Relaxed structures: Fm-3m MnS(100) on Fm-3m ZrO2(110)

2 cells of MnS(100) on 3 of ZrO2(110), with [011] along [1-10]; the film is strained by +5.0% and −1.5% in the plane and −0.8% along its normal. The learned potential PET-MAD placed the film on the substrate, for up to three pairs of terminations. DFT then relaxed up to 6 Å on each side of the interface, with the rest of the substrate held and the rest of the film rigid, and the same atoms of each slab alone.

The interface (28 Mn, 66 O, 28 S and 33 Zr atoms), relaxed in r2SCAN+rVV10:
155
Lattice="3.5926 0 0 0 15.2422 0 0 0 50.4" pbc="T T F"
O 1.797 1.227 7.293
O 1.796 3.863 7.292
O 1.797 6.308 7.293
O 1.796 8.944 7.292
O 1.797 11.389 7.293
O 1.796 14.024 7.292
Zr 0.001 5.079 7.556
Zr 0.001 10.16 7.556
Zr 0.001 15.24 7.556
Zr 1.798 2.539 8.946
Zr 1.798 7.62 8.946
Zr 1.798 12.7 8.946
O 0.001 1.272 9.129
O 0.002 3.796 9.128
O 0.001 6.353 9.129
O 0.002 8.877 9.128
O 0.001 11.434 9.129
O 0.002 13.957 9.128
O 1.797 1.271 10.923
O 1.797 3.819 10.923
O 1.797 6.352 10.923
O 1.797 8.9 10.923
O 1.797 11.432 10.923
O 1.797 13.981 10.923
Zr 0 0 10.996
Zr 0 5.081 10.996
Zr 0 10.162 10.996
O 0 1.27 12.711
Zr 1.796 2.54 12.711
O 0 3.811 12.711
O 0 6.351 12.711
Zr 1.796 7.621 12.711
O 0 8.891 12.711
O 0 11.432 12.711
Zr 1.796 12.702 12.711
O 0 13.972 12.711
Zr 0 0 14.508
O 1.796 1.27 14.508
O 1.796 3.811 14.508
Zr 0 5.081 14.508
O 1.796 6.351 14.508
O 1.796 8.891 14.508
Zr 0 10.161 14.508
O 1.796 11.432 14.508
O 1.796 13.972 14.508
O 0 1.27 16.304
Zr 1.796 2.54 16.304
O 0 3.811 16.304
O 0 6.351 16.304
Zr 1.796 7.621 16.304
O 0 8.891 16.304
O 0 11.432 16.304
Zr 1.796 12.702 16.304
O 0 13.972 16.304
Zr 0 0 18.1
O 1.796 1.27 18.1
O 1.796 3.811 18.1
Zr 0 5.081 18.1
O 1.796 6.351 18.1
O 1.796 8.891 18.1
Zr 0 10.161 18.1
O 1.796 11.432 18.1
O 1.796 13.972 18.1
O 0 1.27 19.897
Zr 1.796 2.54 19.897
O 0 3.811 19.897
O 0 6.351 19.897
Zr 1.796 7.621 19.897
O 0 8.891 19.897
O 0 11.432 19.897
Zr 1.796 12.702 19.897
O 0 13.972 19.897
Zr 0 5.081 21.629
Zr 0 15.221 21.631
O 1.797 1.089 21.684
O 1.797 3.618 21.679
O 1.797 6.141 21.696
Zr 0 10.114 21.662
O 1.797 11.237 21.661
O 1.797 13.815 21.685
O 1.797 8.675 21.778
O 0 3.943 23.426
O 0 11.622 23.4
O 0 1.414 23.5
Zr 1.797 2.589 23.526
O 0 14.121 23.498
O 0 6.531 23.638
O 0 9.045 23.579
Zr 1.797 12.776 23.561
Zr 1.797 7.723 23.848
Zr 0 5.038 25.133
Zr 0 10.386 25.116
O 1.797 11.418 25.11
Zr 0 0.084 25.151
O 1.797 3.783 25.182
O 1.797 1.262 25.359
O 1.797 13.966 25.387
O 1.797 6.24 25.529
O 1.797 8.999 25.492
Mn 1.796 2.223 27.262
Mn 1.796 13.376 27.453
S 3.592 4.057 27.643
S 3.592 11.426 27.603
S 3.592 0.144 27.708
Mn 1.796 6.036 27.728
Mn 1.796 9.411 27.74
S 3.592 7.738 27.811
S 1.794 2.053 30.134
S 1.794 13.45 30.111
Mn 3.59 0.14 30.212
Mn 3.59 3.891 30.217
S 1.794 5.817 30.234
S 1.794 9.69 30.239
Mn 3.591 11.569 30.189
Mn 3.59 7.736 30.27
S 3.591 0.153 32.739
Mn 1.795 2.058 32.739
S 3.591 3.964 32.739
Mn 1.795 5.869 32.739
S 3.591 7.774 32.739
Mn 1.795 9.68 32.739
S 3.591 11.585 32.739
Mn 1.795 13.49 32.739
Mn 3.591 0.17 35.29
S 1.795 2.075 35.29
Mn 3.591 3.98 35.29
S 1.795 5.885 35.29
Mn 3.591 7.791 35.29
S 1.795 9.696 35.29
Mn 3.591 11.601 35.29
S 1.795 13.506 35.29
S 3.591 0.186 37.842
Mn 1.795 2.091 37.842
S 3.591 3.997 37.842
Mn 1.795 5.902 37.842
S 3.591 7.807 37.842
Mn 1.795 9.712 37.842
S 3.591 11.617 37.842
Mn 1.795 13.523 37.842
S 1.794 2.085 40.39
S 1.794 5.896 40.389
S 1.794 9.706 40.39
S 1.794 13.517 40.389
Mn 3.59 0.182 40.466
Mn 3.589 3.993 40.467
Mn 3.59 7.804 40.466
Mn 3.589 11.614 40.467
Mn 1.793 2.091 42.883
Mn 1.792 5.902 42.882
Mn 1.793 9.712 42.883
Mn 1.792 13.523 42.882
S 3.59 0.18 43.062
S 3.59 3.99 43.063
S 3.59 7.801 43.062
S 3.59 11.611 43.063

The strained slab of Fm-3m MnS(100) alone (28 Mn and 28 S atoms), relaxed in r2SCAN+rVV10:
56
Lattice="3.5926 0 0 0 15.2422 0 0 0 28.8" pbc="T T F"
S 0.001 0.118 6.673
S 0.001 3.929 6.673
S 0.001 7.739 6.673
S 0.001 11.55 6.673
Mn 1.796 1.986 6.864
Mn 1.796 5.797 6.864
Mn 1.796 9.607 6.864
Mn 1.796 13.418 6.864
Mn 0.001 0.155 9.23
Mn 0.001 3.966 9.23
Mn 0.001 7.777 9.23
Mn 0.001 11.587 9.23
S 1.798 2.046 9.317
S 1.798 5.857 9.317
S 1.798 9.667 9.317
S 1.798 13.478 9.317
S 0.003 0.126 11.848
Mn 1.799 2.031 11.848
S 0.003 3.936 11.848
Mn 1.799 5.841 11.848
S 0.003 7.747 11.848
Mn 1.799 9.652 11.848
S 0.003 11.557 11.848
Mn 1.799 13.462 11.848
Mn 0.003 0.142 14.4
S 1.799 2.047 14.4
Mn 0.003 3.952 14.4
S 1.799 5.858 14.4
Mn 0.003 7.763 14.4
S 1.799 9.668 14.4
Mn 0.003 11.573 14.4
S 1.799 13.479 14.4
S 0.003 0.158 16.952
Mn 1.799 2.063 16.952
S 0.003 3.969 16.952
Mn 1.799 5.874 16.952
S 0.003 7.779 16.952
Mn 1.799 9.685 16.952
S 0.003 11.59 16.952
Mn 1.799 13.495 16.952
S 1.798 2.058 19.5
S 1.798 5.868 19.499
S 1.798 9.679 19.5
S 1.798 13.489 19.499
Mn 0.002 0.155 19.576
Mn 0.001 3.966 19.576
Mn 0.002 7.776 19.576
Mn 0.001 11.587 19.576
Mn 1.797 2.064 21.993
Mn 1.796 5.874 21.992
Mn 1.797 9.685 21.993
Mn 1.796 13.495 21.992
S 0.001 0.153 22.172
S 0.001 3.962 22.172
S 0.001 7.774 22.172
S 0.001 11.584 22.172
